Relaxed structures from a DFT study of the etch step (*Ge)2Si(OH)2 + H2O(g) + H2O(g) → (*Ge)Si(OH)3 + *GeH + H2O(g) (H2O breaking the Si-Ge back bond, with a second H2O as the proton's relay; once the site has reacted with 1 H2O) on Si0.5Ge0.5(100)-(2×1), with one H on each dimer atom

They can include metastable forms, forms that only their symmetry keeps from distorting, and reference structures, such as a clean host or a free molecule. Many lattices were held, and may come from another functional. Learned potentials proposed many of the starting structures, and made any amorphous part.

A slab (28 Ge, 30 H, 4 O and 28 Si atoms), relaxed in r2SCAN+rVV10 with the first 32 atoms held:
90
Lattice="11.0667 0 0 0 11.0667 0 0 0 27.5" pbc="T T F"
H 3.598 0.842 6.015
H 9.121 0.841 6.005
H 4.704 1.916 6.021
H 10.257 1.954 6.036
H 0.807 3.582 6.037
H 6.372 3.599 6.017
H 1.93 4.685 6.029
H 7.483 4.721 6.046
H 9.133 6.326 6.044
H 3.584 6.371 6
H 4.724 7.489 6.036
H 10.237 7.505 6.044
H 0.831 9.102 6.049
H 6.342 9.119 6.042
H 1.928 10.234 6.017
H 7.467 10.225 6.018
Ge 2.767 0 6.959
Ge 8.3 0 6.959
Si 0 2.767 6.959
Ge 5.533 2.767 6.959
Ge 2.767 5.533 6.959
Si 8.3 5.533 6.959
Si 0 8.3 6.959
Si 5.533 8.3 6.959
Si 1.383 1.383 8.343
Ge 6.917 1.383 8.343
Si 4.15 4.15 8.343
Ge 9.683 4.15 8.343
Si 1.383 6.917 8.343
Si 6.917 6.917 8.343
Ge 4.15 9.683 8.343
Ge 9.683 9.683 8.343
Si 2.722 2.809 9.676
Si 0.059 5.508 9.707
Ge 5.551 5.526 9.725
Ge 2.735 8.284 9.745
Si 8.253 8.305 9.69
Si 5.547 11.049 9.718
Ge 0.007 0.026 9.762
Ge 8.327 2.761 9.791
Ge 4.112 1.385 10.993
Ge 9.667 6.9 10.985
Si 1.371 4.123 11.144
Si 6.957 4.19 11.111
Si 1.371 9.676 11.106
Si 9.728 1.409 11.187
Ge 4.152 6.91 11.182
Ge 6.904 9.67 11.175
Ge 5.536 2.782 12.378
Si 8.324 5.581 12.423
Ge 11.017 8.276 12.438
Si 2.758 11.05 12.369
Ge 8.358 0.037 12.597
Si 0.034 2.738 12.563
Ge 2.745 5.503 12.606
Si 5.495 8.292 12.604
Si 1.46 1.287 13.834
Si 6.935 6.861 13.84
Si 4.077 9.765 13.833
Ge 6.836 1.434 13.932
Ge 9.656 4.2 13.863
Si 9.77 9.676 13.914
Ge 4.212 4.069 13.965
Ge 1.307 6.955 13.967
Si 5.002 0.439 15.097
Si 6.068 5.072 15.116
Ge 2.268 8.874 15.143
Si 0.514 10.604 15.097
Ge 3.267 2.152 15.164
Ge 7.784 3.313 15.174
Ge 8.129 8.468 15.162
Si 0.077 5.393 15.284
H 7.078 9.496 15.64
O 1.097 4.269 15.861
H 1.851 4.594 16.426
H 5.348 0.028 16.489
H 5.751 5.5 16.516
H 9.743 6.75 16.472
H 8.645 7.892 16.511
H 0.165 11.012 16.489
H 2.9 2.425 16.633
H 8.174 2.985 16.633
O 10.429 6.079 16.62
H 2.682 8.553 16.598
H 3.741 5.729 17.074
O 2.97 5.278 17.435
H 2.445 5.948 17.932
H 0.418 6.605 17.989
O 1.135 6.871 18.6
H 0.854 6.574 19.471

A slab (28 Ge, 30 H, 4 O and 28 Si atoms), relaxed in r2SCAN+rVV10 with the first 32 atoms held:
90
Lattice="11.0667 0 0 0 11.0667 0 0 0 27.5" pbc="T T F"
H 3.598 0.842 6.015
H 9.121 0.841 6.005
H 4.704 1.916 6.021
H 10.257 1.954 6.036
H 0.807 3.582 6.037
H 6.372 3.599 6.017
H 1.93 4.685 6.029
H 7.483 4.721 6.046
H 9.133 6.326 6.044
H 3.584 6.371 6
H 4.724 7.489 6.036
H 10.237 7.505 6.044
H 0.831 9.102 6.049
H 6.342 9.119 6.042
H 1.928 10.234 6.017
H 7.467 10.225 6.018
Ge 2.767 0 6.959
Ge 8.3 0 6.959
Si 0 2.767 6.959
Ge 5.533 2.767 6.959
Ge 2.767 5.533 6.959
Si 8.3 5.533 6.959
Si 0 8.3 6.959
Si 5.533 8.3 6.959
Si 1.383 1.383 8.343
Ge 6.917 1.383 8.343
Si 4.15 4.15 8.343
Ge 9.683 4.15 8.343
Si 1.383 6.917 8.343
Si 6.917 6.917 8.343
Ge 4.15 9.683 8.343
Ge 9.683 9.683 8.343
Si 2.722 2.809 9.671
Si 0.055 5.511 9.709
Ge 5.552 5.526 9.725
Ge 2.733 8.285 9.746
Si 8.253 8.303 9.692
Si 5.552 11.044 9.719
Ge 0.006 0.028 9.76
Ge 8.325 2.764 9.792
Ge 4.11 1.381 10.983
Ge 9.66 6.896 10.994
Si 1.369 4.122 11.137
Si 6.961 4.198 11.116
Si 1.361 9.674 11.106
Si 9.723 1.405 11.186
Ge 4.162 6.919 11.179
Ge 6.906 9.663 11.183
Ge 5.537 2.775 12.361
Si 8.323 5.582 12.447
Ge 10.996 8.288 12.444
Si 2.762 11.041 12.359
Ge 8.369 0.022 12.602
Si 0.027 2.742 12.553
Ge 2.752 5.504 12.586
Si 5.508 8.279 12.622
Si 1.45 1.277 13.808
Si 4.079 9.762 13.833
Ge 6.845 1.438 13.914
Ge 4.238 4.086 13.947
Ge 9.68 4.207 13.879
Si 6.951 6.867 13.884
Ge 1.327 6.971 13.934
Si 9.744 9.654 13.953
Si 5.021 0.435 15.089
Ge 3.283 2.141 15.113
Si 6.072 5.072 15.146
Ge 2.269 8.879 15.141
Si 0.51 10.599 15.088
Ge 7.784 3.312 15.164
Ge 8.061 8.523 15.226
Si 0.008 5.546 15.286
H 6.962 9.618 15.333
H 1.788 4.193 15.786
O 0.984 4.541 16.192
O 10.211 6.426 16.33
H 5.323 0.067 16.501
H 5.717 5.456 16.542
H 0.186 11.032 16.483
H 2.862 2.461 16.572
H 8.151 2.917 16.612
H 2.672 8.547 16.595
H 8.392 8.138 16.669
H 9.7 5.976 17.059
H 0.219 3.451 17.426
H 10.388 2.219 17.668
O 10.682 3.039 18.077
O 8.941 5.101 18.233
H 9.496 4.284 18.281
H 8.997 5.508 19.103

A slab (28 Ge, 30 H, 4 O and 28 Si atoms), relaxed in r2SCAN+rVV10 with the first 32 atoms held:
90
Lattice="11.0667 0 0 0 11.0667 0 0 0 27.5" pbc="T T F"
H 3.598 0.842 6.015
H 9.121 0.841 6.005
H 4.704 1.916 6.021
H 10.257 1.954 6.036
H 0.807 3.582 6.037
H 6.372 3.599 6.017
H 1.93 4.685 6.029
H 7.483 4.721 6.046
H 9.133 6.326 6.044
H 3.584 6.371 6
H 4.724 7.489 6.036
H 10.237 7.505 6.044
H 0.831 9.102 6.049
H 6.342 9.119 6.042
H 1.928 10.234 6.017
H 7.467 10.225 6.018
Ge 2.767 0 6.959
Ge 8.3 0 6.959
Si 0 2.767 6.959
Ge 5.533 2.767 6.959
Ge 2.767 5.533 6.959
Si 8.3 5.533 6.959
Si 0 8.3 6.959
Si 5.533 8.3 6.959
Si 1.383 1.383 8.343
Ge 6.917 1.383 8.343
Si 4.15 4.15 8.343
Ge 9.683 4.15 8.343
Si 1.383 6.917 8.343
Si 6.917 6.917 8.343
Ge 4.15 9.683 8.343
Ge 9.683 9.683 8.343
Si 2.722 2.808 9.675
Si 0.059 5.507 9.707
Ge 5.551 5.525 9.725
Ge 2.736 8.284 9.746
Si 8.253 8.305 9.689
Si 5.546 11.049 9.718
Ge 0.007 0.027 9.762
Ge 8.326 2.762 9.792
Ge 4.113 1.386 10.993
Ge 9.663 6.896 10.983
Si 1.371 4.122 11.143
Si 6.956 4.19 11.112
Si 1.371 9.678 11.106
Si 9.728 1.41 11.19
Ge 4.154 6.91 11.183
Ge 6.904 9.67 11.174
Ge 5.535 2.783 12.379
Si 8.32 5.582 12.425
Ge 11.013 8.275 12.429
Si 2.761 11.051 12.37
Ge 8.355 0.038 12.597
Si 0.032 2.743 12.565
Ge 2.748 5.499 12.603
Si 5.501 8.29 12.607
Si 1.464 1.293 13.836
Si 6.934 6.857 13.849
Si 4.087 9.769 13.832
Ge 6.841 1.442 13.934
Ge 9.656 4.209 13.868
Si 9.761 9.667 13.906
Ge 4.22 4.076 13.967
Ge 1.309 6.956 13.952
Si 5.009 0.442 15.1
Si 6.061 5.077 15.136
Ge 2.279 8.866 15.128
Si 0.521 10.585 15.07
Ge 3.278 2.161 15.163
Ge 7.782 3.322 15.182
Ge 8.136 8.455 15.172
Si 0.078 5.417 15.289
H 7.095 9.488 15.66
O 1.118 4.284 15.857
H 5.349 0.03 16.492
H 5.725 5.494 16.528
H 8.673 7.875 16.509
H 0.17 10.953 16.477
H 2.907 2.425 16.637
H 8.183 2.977 16.632
H 9.835 6.761 16.582
H 2.67 8.552 16.59
O 10.494 6.056 16.662
H 1.446 4.475 16.785
H 0.235 2.76 16.869
H 0.115 1.493 17.725
O 11.044 2.445 17.751
O 1.485 4.654 18.444
H 0.8 5.331 18.51
H 1.001 3.815 18.571

A slab (28 Ge, 30 H, 4 O and 28 Si atoms), relaxed in r2SCAN+rVV10 with the first 32 atoms held:
90
Lattice="11.0667 0 0 0 11.0667 0 0 0 27.5" pbc="T T F"
H 3.598 0.842 6.015
H 9.121 0.841 6.005
H 4.704 1.916 6.021
H 10.257 1.954 6.036
H 0.807 3.582 6.037
H 6.372 3.599 6.017
H 1.93 4.685 6.029
H 7.483 4.721 6.046
H 9.133 6.326 6.044
H 3.584 6.371 6
H 4.724 7.489 6.036
H 10.237 7.505 6.044
H 0.831 9.102 6.049
H 6.342 9.119 6.042
H 1.928 10.234 6.017
H 7.467 10.225 6.018
Ge 2.767 0 6.959
Ge 8.3 0 6.959
Si 0 2.767 6.959
Ge 5.533 2.767 6.959
Ge 2.767 5.533 6.959
Si 8.3 5.533 6.959
Si 0 8.3 6.959
Si 5.533 8.3 6.959
Si 1.383 1.383 8.343
Ge 6.917 1.383 8.343
Si 4.15 4.15 8.343
Ge 9.683 4.15 8.343
Si 1.383 6.917 8.343
Si 6.917 6.917 8.343
Ge 4.15 9.683 8.343
Ge 9.683 9.683 8.343
Si 2.722 2.808 9.671
Si 0.055 5.511 9.708
Ge 5.552 5.526 9.724
Ge 2.732 8.286 9.746
Si 8.253 8.303 9.692
Si 5.552 11.044 9.719
Ge 0.005 0.028 9.761
Ge 8.325 2.764 9.792
Ge 4.11 1.38 10.983
Ge 9.662 6.898 10.994
Si 1.37 4.122 11.135
Si 6.962 4.2 11.115
Si 1.36 9.673 11.108
Si 9.721 1.405 11.186
Ge 4.164 6.921 11.177
Ge 6.906 9.664 11.183
Ge 5.538 2.776 12.361
Si 8.323 5.585 12.445
Ge 10.997 8.285 12.45
Si 2.761 11.042 12.359
Ge 8.37 0.021 12.602
Si 0.027 2.742 12.552
Ge 2.752 5.508 12.581
Si 5.506 8.283 12.62
Si 1.446 1.275 13.808
Si 4.076 9.763 13.835
Ge 6.84 1.435 13.915
Ge 4.231 4.086 13.941
Ge 9.685 4.213 13.875
Si 6.953 6.874 13.881
Ge 1.331 6.965 13.938
Si 9.743 9.653 13.957
Si 5.015 0.438 15.093
Ge 3.278 2.146 15.108
Si 6.071 5.074 15.13
Ge 2.267 8.877 15.143
Si 0.508 10.597 15.091
Ge 7.787 3.313 15.151
Ge 8.052 8.532 15.227
Si 11.065 5.557 15.294
H 6.948 9.626 15.308
H 1.697 4.117 15.848
O 0.932 4.555 16.242
O 10.199 6.482 16.291
H 5.316 0.075 16.506
H 5.732 5.453 16.537
H 0.186 11.031 16.485
H 2.853 2.48 16.564
H 8.152 2.932 16.608
H 2.671 8.549 16.596
H 8.361 8.16 16.677
H 9.638 6.075 17.013
H 0.129 3.596 17.588
H 10.36 2.362 17.983
H 7.943 5.058 18.024
O 8.847 5.326 18.214
O 10.592 3.25 18.272
H 9.359 4.491 18.333

A slab (28 Ge, 28 H, 3 O and 28 Si atoms), relaxed in r2SCAN+rVV10 with the first 32 atoms held:
87
Lattice="11.0667 0 0 0 11.0667 0 0 0 27.5" pbc="T T F"
H 3.598 0.842 6.015
H 9.121 0.841 6.005
H 4.704 1.916 6.021
H 10.257 1.954 6.036
H 0.807 3.582 6.037
H 6.372 3.599 6.017
H 1.93 4.685 6.029
H 7.483 4.721 6.046
H 9.133 6.326 6.044
H 3.584 6.371 6
H 4.724 7.489 6.036
H 10.237 7.505 6.044
H 0.831 9.102 6.049
H 6.342 9.119 6.042
H 1.928 10.234 6.017
H 7.467 10.225 6.018
Ge 2.767 0 6.959
Ge 8.3 0 6.959
Si 0 2.767 6.959
Ge 5.533 2.767 6.959
Ge 2.767 5.533 6.959
Si 8.3 5.533 6.959
Si 0 8.3 6.959
Si 5.533 8.3 6.959
Si 1.383 1.383 8.343
Ge 6.917 1.383 8.343
Si 4.15 4.15 8.343
Ge 9.683 4.15 8.343
Si 1.383 6.917 8.343
Si 6.917 6.917 8.343
Ge 4.15 9.683 8.343
Ge 9.683 9.683 8.343
Si 2.722 2.816 9.672
Si 0.059 5.512 9.708
Ge 5.534 5.531 9.708
Ge 2.731 8.285 9.75
Si 8.265 8.306 9.692
Si 5.551 11.048 9.716
Ge 0.013 0.013 9.785
Ge 8.333 2.75 9.788
Ge 4.107 1.383 10.979
Ge 9.665 6.891 10.997
Si 1.383 4.143 11.144
Si 6.917 4.169 11.06
Si 1.361 9.636 11.148
Si 9.741 1.416 11.209
Ge 4.164 6.924 11.179
Ge 6.92 9.679 11.171
Si 8.246 5.565 12.349
Ge 5.537 2.767 12.369
Si 2.754 11.061 12.355
Ge 11.012 8.213 12.521
Ge 8.376 0.027 12.616
Si 0.048 2.777 12.573
Ge 2.771 5.514 12.607
Si 5.512 8.31 12.598
Si 1.465 1.305 13.826
Ge 9.582 4.219 13.78
Si 6.93 6.857 13.82
Si 4.128 9.824 13.802
Ge 6.875 1.466 13.937
Ge 4.242 4.084 13.951
Si 9.77 9.656 13.955
Ge 1.4 6.939 14.053
H 10.304 5.341 14.545
Si 5.052 0.463 15.096
Ge 3.304 2.161 15.129
Si 6.062 5.093 15.13
Ge 2.336 8.951 15.096
Si 0.532 10.62 15.092
Ge 7.793 3.358 15.182
Ge 8.232 8.319 15.204
O 0.789 4.151 15.969
H 7.248 9.242 15.96
Si 1.135 5.747 16.112
H 8.906 7.488 16.324
H 5.368 0.03 16.488
H 1.376 3.582 16.485
H 5.72 5.518 16.518
H 0.213 11.028 16.491
H 2.911 2.453 16.604
H 8.222 3.007 16.622
H 2.758 8.675 16.567
O 2.64 5.741 16.77
H 10.368 6.853 16.835
O 0.165 6.552 17.145
H 2.973 6.588 17.081

A slab (28 Ge, 28 H, 3 O and 28 Si atoms), relaxed in r2SCAN+rVV10 with the first 32 atoms held:
87
Lattice="11.0667 0 0 0 11.0667 0 0 0 27.5" pbc="T T F"
H 3.598 0.842 6.015
H 9.121 0.841 6.005
H 4.704 1.916 6.021
H 10.257 1.954 6.036
H 0.807 3.582 6.037
H 6.372 3.599 6.017
H 1.93 4.685 6.029
H 7.483 4.721 6.046
H 9.133 6.326 6.044
H 3.584 6.371 6
H 4.724 7.489 6.036
H 10.237 7.505 6.044
H 0.831 9.102 6.049
H 6.342 9.119 6.042
H 1.928 10.234 6.017
H 7.467 10.225 6.018
Ge 2.767 0 6.959
Ge 8.3 0 6.959
Si 0 2.767 6.959
Ge 5.533 2.767 6.959
Ge 2.767 5.533 6.959
Si 8.3 5.533 6.959
Si 0 8.3 6.959
Si 5.533 8.3 6.959
Si 1.383 1.383 8.343
Ge 6.917 1.383 8.343
Si 4.15 4.15 8.343
Ge 9.683 4.15 8.343
Si 1.383 6.917 8.343
Si 6.917 6.917 8.343
Ge 4.15 9.683 8.343
Ge 9.683 9.683 8.343
Ge 11.065 0.044 9.743
Si 2.713 2.811 9.671
Si 0.054 5.508 9.708
Ge 5.561 5.523 9.749
Ge 2.745 8.28 9.743
Si 8.254 8.291 9.691
Si 5.548 11.045 9.715
Ge 8.325 2.766 9.794
Ge 4.113 1.392 10.976
Ge 9.674 6.899 11.001
Si 1.346 4.109 11.144
Si 7 4.205 11.15
Si 1.39 9.719 11.055
Si 9.712 1.397 11.184
Ge 4.137 6.896 11.209
Ge 6.896 9.65 11.169
Ge 5.525 2.793 12.353
Ge 11.029 8.356 12.359
Si 2.772 11.053 12.357
Si 8.388 5.581 12.509
Ge 8.337 0.019 12.586
Si 0.016 2.713 12.566
Ge 2.701 5.479 12.622
Si 5.508 8.273 12.624
Si 1.453 1.27 13.819
Si 4.062 9.74 13.829
Ge 6.78 1.393 13.889
Si 6.955 6.854 13.885
Ge 1.298 7.047 13.875
Si 9.767 9.676 13.889
Ge 4.206 4.071 13.951
Ge 9.688 4.126 13.966
H 0.165 6.409 14.696
Si 4.987 0.402 15.091
Ge 3.276 2.134 15.127
Ge 7.698 3.253 15.128
Si 6.042 5.059 15.131
Ge 2.248 8.88 15.14
Si 0.501 10.604 15.089
Ge 8.27 8.362 15.206
O 1.411 4.743 15.924
Si 10.879 4.389 16.029
H 7.313 9.32 15.953
H 9.045 7.647 16.342
H 1.962 4.143 16.445
H 5.351 0.014 16.484
H 5.709 5.442 16.534
H 0.15 11.008 16.479
H 2.888 2.438 16.6
H 8.028 2.883 16.6
H 2.657 8.514 16.583
O 10.897 2.871 16.661
H 9.741 6.192 16.784
H 10.054 2.535 16.981
O 10.055 5.327 17.077

A slab (28 Ge, 28 H, 3 O and 28 Si atoms), relaxed in r2SCAN+rVV10 with the first 32 atoms held:
87
Lattice="11.0667 0 0 0 11.0667 0 0 0 27.5" pbc="T T F"
H 3.598 0.842 6.015
H 9.121 0.841 6.005
H 4.704 1.916 6.021
H 10.257 1.954 6.036
H 0.807 3.582 6.037
H 6.372 3.599 6.017
H 1.93 4.685 6.029
H 7.483 4.721 6.046
H 9.133 6.326 6.044
H 3.584 6.371 6
H 4.724 7.489 6.036
H 10.237 7.505 6.044
H 0.831 9.102 6.049
H 6.342 9.119 6.042
H 1.928 10.234 6.017
H 7.467 10.225 6.018
Ge 2.767 0 6.959
Ge 8.3 0 6.959
Si 0 2.767 6.959
Ge 5.533 2.767 6.959
Ge 2.767 5.533 6.959
Si 8.3 5.533 6.959
Si 0 8.3 6.959
Si 5.533 8.3 6.959
Si 1.383 1.383 8.343
Ge 6.917 1.383 8.343
Si 4.15 4.15 8.343
Ge 9.683 4.15 8.343
Si 1.383 6.917 8.343
Si 6.917 6.917 8.343
Ge 4.15 9.683 8.343
Ge 9.683 9.683 8.343
Ge 11.065 0.044 9.744
Si 2.713 2.811 9.671
Si 0.054 5.508 9.708
Ge 5.562 5.523 9.749
Ge 2.745 8.28 9.743
Si 8.254 8.291 9.691
Si 5.549 11.045 9.715
Ge 8.325 2.766 9.795
Ge 4.113 1.392 10.974
Ge 9.674 6.899 11.001
Si 1.347 4.109 11.143
Si 1.388 9.717 11.056
Si 9.711 1.396 11.185
Si 7.003 4.207 11.152
Ge 4.141 6.9 11.207
Ge 6.896 9.651 11.169
Ge 5.527 2.79 12.352
Ge 11.027 8.354 12.362
Si 2.773 11.052 12.355
Si 8.386 5.589 12.513
Ge 8.343 0.012 12.588
Si 0.016 2.713 12.564
Ge 2.705 5.481 12.616
Si 5.51 8.272 12.625
Si 1.452 1.268 13.816
Si 4.063 9.74 13.828
Ge 6.783 1.39 13.886
Ge 4.212 4.076 13.947
Si 6.962 6.87 13.893
Ge 1.299 7.041 13.872
Si 9.757 9.661 13.898
Ge 9.687 4.126 13.961
H 0.178 6.391 14.692
Si 4.988 0.402 15.09
Ge 3.278 2.135 15.115
Ge 7.694 3.255 15.121
Si 6.046 5.068 15.127
Ge 2.246 8.876 15.135
Si 0.498 10.598 15.081
Ge 8.271 8.358 15.24
H 7.293 9.354 15.908
Si 10.868 4.374 16.027
O 1.384 4.8 16.094
H 1.962 4.079 16.382
H 9.012 7.617 16.361
H 5.345 0.023 16.487
H 5.71 5.436 16.534
H 0.154 11.003 16.474
H 2.879 2.452 16.585
O 10.909 2.838 16.624
H 8.037 2.88 16.591
H 2.655 8.516 16.581
H 10.06 2.401 16.747
O 9.967 5.391 16.939
H 10.384 5.747 17.73

A slab (28 Ge, 28 H, 3 O and 28 Si atoms), relaxed in r2SCAN+rVV10 with the first 32 atoms held:
87
Lattice="11.0667 0 0 0 11.0667 0 0 0 27.5" pbc="T T F"
H 3.598 0.842 6.015
H 9.121 0.841 6.005
H 4.704 1.916 6.021
H 10.257 1.954 6.036
H 0.807 3.582 6.037
H 6.372 3.599 6.017
H 1.93 4.685 6.029
H 7.483 4.721 6.046
H 9.133 6.326 6.044
H 3.584 6.371 6
H 4.724 7.489 6.036
H 10.237 7.505 6.044
H 0.831 9.102 6.049
H 6.342 9.119 6.042
H 1.928 10.234 6.017
H 7.467 10.225 6.018
Ge 2.767 0 6.959
Ge 8.3 0 6.959
Si 0 2.767 6.959
Ge 5.533 2.767 6.959
Ge 2.767 5.533 6.959
Si 8.3 5.533 6.959
Si 0 8.3 6.959
Si 5.533 8.3 6.959
Si 1.383 1.383 8.343
Ge 6.917 1.383 8.343
Si 4.15 4.15 8.343
Ge 9.683 4.15 8.343
Si 1.383 6.917 8.343
Si 6.917 6.917 8.343
Ge 4.15 9.683 8.343
Ge 9.683 9.683 8.343
Si 2.722 2.817 9.671
Si 0.059 5.512 9.707
Ge 5.534 5.532 9.709
Ge 2.731 8.286 9.75
Si 8.264 8.306 9.692
Si 5.552 11.047 9.715
Ge 0.013 0.013 9.785
Ge 8.332 2.751 9.787
Ge 4.108 1.383 10.975
Ge 9.666 6.891 10.998
Si 1.382 4.142 11.143
Si 6.92 4.171 11.061
Si 1.359 9.634 11.149
Si 9.737 1.413 11.206
Ge 4.163 6.925 11.18
Ge 6.919 9.678 11.172
Ge 5.539 2.766 12.365
Si 8.248 5.568 12.352
Si 2.756 11.06 12.351
Ge 11.003 8.22 12.525
Ge 8.376 0.023 12.617
Si 0.045 2.773 12.566
Ge 2.77 5.514 12.606
Si 5.516 8.307 12.6
Si 1.46 1.299 13.819
Ge 9.588 4.218 13.776
Si 6.943 6.867 13.827
Si 4.129 9.824 13.799
Ge 6.876 1.465 13.936
Ge 4.246 4.086 13.945
Si 9.753 9.65 13.965
Ge 1.397 6.941 14.051
H 10.329 5.324 14.542
Si 5.051 0.464 15.095
Ge 3.301 2.161 15.115
Si 6.068 5.096 15.121
Ge 2.333 8.955 15.092
Si 0.523 10.617 15.088
Ge 7.797 3.359 15.177
Ge 8.243 8.306 15.237
H 7.228 9.244 15.933
Si 1.15 5.759 16.114
O 0.722 4.178 16.155
H 8.954 7.5 16.332
H 1.438 3.58 16.411
H 5.358 0.04 16.491
H 5.72 5.512 16.512
H 0.219 11.031 16.49
H 2.895 2.468 16.587
H 8.221 3.009 16.62
H 2.762 8.668 16.56
O 2.68 5.728 16.725
H 3.124 6.577 16.82
O 0.111 6.643 17.015
H 10.821 6.222 17.804

A slab (28 Ge, 28 H, 3 O and 28 Si atoms), relaxed in r2SCAN+rVV10 with the first 32 atoms held:
87
Lattice="11.0667 0 0 0 11.0667 0 0 0 27.5" pbc="T T F"
H 3.598 0.842 6.015
H 9.121 0.841 6.005
H 4.704 1.916 6.021
H 10.257 1.954 6.036
H 0.807 3.582 6.037
H 6.372 3.599 6.017
H 1.93 4.685 6.029
H 7.483 4.721 6.046
H 9.133 6.326 6.044
H 3.584 6.371 6
H 4.724 7.489 6.036
H 10.237 7.505 6.044
H 0.831 9.102 6.049
H 6.342 9.119 6.042
H 1.928 10.234 6.017
H 7.467 10.225 6.018
Ge 2.767 0 6.959
Ge 8.3 0 6.959
Si 0 2.767 6.959
Ge 5.533 2.767 6.959
Ge 2.767 5.533 6.959
Si 8.3 5.533 6.959
Si 0 8.3 6.959
Si 5.533 8.3 6.959
Si 1.383 1.383 8.343
Ge 6.917 1.383 8.343
Si 4.15 4.15 8.343
Ge 9.683 4.15 8.343
Si 1.383 6.917 8.343
Si 6.917 6.917 8.343
Ge 4.15 9.683 8.343
Ge 9.683 9.683 8.343
Ge 11.065 0.044 9.744
Si 2.713 2.812 9.67
Si 0.053 5.508 9.708
Ge 5.562 5.523 9.749
Ge 2.745 8.28 9.743
Si 8.254 8.291 9.691
Si 5.549 11.045 9.715
Ge 8.324 2.767 9.795
Ge 4.113 1.392 10.973
Ge 9.674 6.899 11.002
Si 1.346 4.109 11.143
Si 1.388 9.716 11.057
Si 9.71 1.396 11.185
Si 7.002 4.207 11.153
Ge 4.14 6.899 11.207
Ge 6.896 9.65 11.169
Ge 5.526 2.791 12.351
Ge 11.026 8.355 12.363
Si 2.773 11.052 12.355
Si 8.385 5.589 12.514
Ge 8.343 0.012 12.587
Si 0.015 2.713 12.565
Ge 2.704 5.481 12.616
Si 5.51 8.272 12.625
Si 1.451 1.267 13.816
Si 4.062 9.739 13.828
Ge 6.78 1.388 13.884
Ge 4.211 4.076 13.947
Si 6.962 6.87 13.893
Ge 1.298 7.04 13.872
Si 9.757 9.662 13.898
Ge 9.685 4.125 13.964
H 0.178 6.39 14.694
Si 4.986 0.403 15.09
Ge 3.277 2.136 15.116
Ge 7.69 3.253 15.119
Si 6.045 5.068 15.127
Ge 2.246 8.875 15.134
Si 0.498 10.597 15.081
Ge 8.27 8.36 15.24
H 7.291 9.356 15.906
Si 10.855 4.372 16.037
O 1.37 4.8 16.112
H 1.949 4.079 16.396
H 9.01 7.621 16.362
H 5.344 0.024 16.487
H 5.71 5.435 16.534
H 0.155 11.003 16.475
H 2.877 2.453 16.586
O 10.892 2.836 16.634
H 8.031 2.876 16.59
H 2.655 8.514 16.58
H 10.041 2.401 16.756
O 9.947 5.388 16.942
H 10.36 5.75 17.732

A slab (28 Ge, 28 H, 3 O and 28 Si atoms), relaxed in r2SCAN+rVV10 with the first 32 atoms held:
87
Lattice="11.0667 0 0 0 11.0667 0 0 0 27.5" pbc="T T F"
H 3.598 0.842 6.015
H 9.121 0.841 6.006
H 4.704 1.916 6.021
H 10.257 1.954 6.036
H 0.807 3.582 6.037
H 6.372 3.599 6.017
H 1.93 4.685 6.029
H 7.483 4.721 6.046
H 9.133 6.326 6.044
H 3.584 6.371 6
H 4.724 7.488 6.036
H 10.237 7.505 6.044
H 0.831 9.102 6.049
H 6.342 9.119 6.042
H 1.928 10.234 6.017
H 7.467 10.225 6.018
Ge 2.767 0 6.959
Ge 8.3 0 6.959
Si 0 2.767 6.959
Ge 5.533 2.767 6.959
Ge 2.767 5.533 6.959
Si 8.3 5.533 6.959
Si 0 8.3 6.959
Si 5.533 8.3 6.959
Si 1.383 1.383 8.343
Ge 6.917 1.383 8.343
Si 4.15 4.15 8.343
Ge 9.683 4.15 8.343
Si 1.383 6.917 8.343
Si 6.917 6.917 8.343
Ge 4.15 9.683 8.343
Ge 9.683 9.683 8.343
Si 2.721 2.817 9.672
Si 0.058 5.512 9.708
Ge 5.535 5.531 9.707
Si 8.264 8.306 9.693
Si 5.55 11.048 9.716
Ge 0.013 0.013 9.785
Ge 8.333 2.749 9.789
Ge 2.731 8.285 9.75
Ge 4.106 1.383 10.979
Ge 9.663 6.89 10.999
Si 1.382 4.143 11.144
Si 6.916 4.167 11.06
Si 1.36 9.636 11.149
Si 9.74 1.415 11.211
Ge 4.163 6.922 11.179
Ge 6.919 9.678 11.172
Ge 5.535 2.767 12.369
Si 8.245 5.563 12.351
Si 2.754 11.06 12.355
Ge 11.009 8.215 12.521
Ge 8.374 0.025 12.618
Si 0.047 2.777 12.574
Ge 2.772 5.512 12.608
Si 5.512 8.309 12.598
Si 1.464 1.304 13.826
Ge 9.581 4.218 13.782
Si 6.93 6.856 13.822
Si 4.128 9.824 13.801
Ge 6.874 1.466 13.936
Ge 4.241 4.082 13.955
Si 9.767 9.655 13.958
Ge 1.398 6.938 14.05
H 10.302 5.34 14.548
Si 5.052 0.462 15.095
Ge 3.302 2.158 15.131
Si 6.062 5.093 15.132
Ge 2.336 8.95 15.095
Si 0.532 10.618 15.092
Ge 7.793 3.356 15.184
Ge 8.237 8.31 15.209
O 0.791 4.152 15.966
H 7.258 9.222 15.983
Si 1.146 5.746 16.11
H 8.923 7.467 16.314
H 5.37 0.028 16.486
H 1.358 3.58 16.5
H 5.722 5.519 16.52
H 0.215 11.028 16.492
H 2.911 2.448 16.606
H 8.223 3.003 16.624
H 2.758 8.673 16.565
O 2.659 5.733 16.751
H 10.392 6.851 16.861
H 2.994 6.577 17.069
O 0.194 6.553 17.158
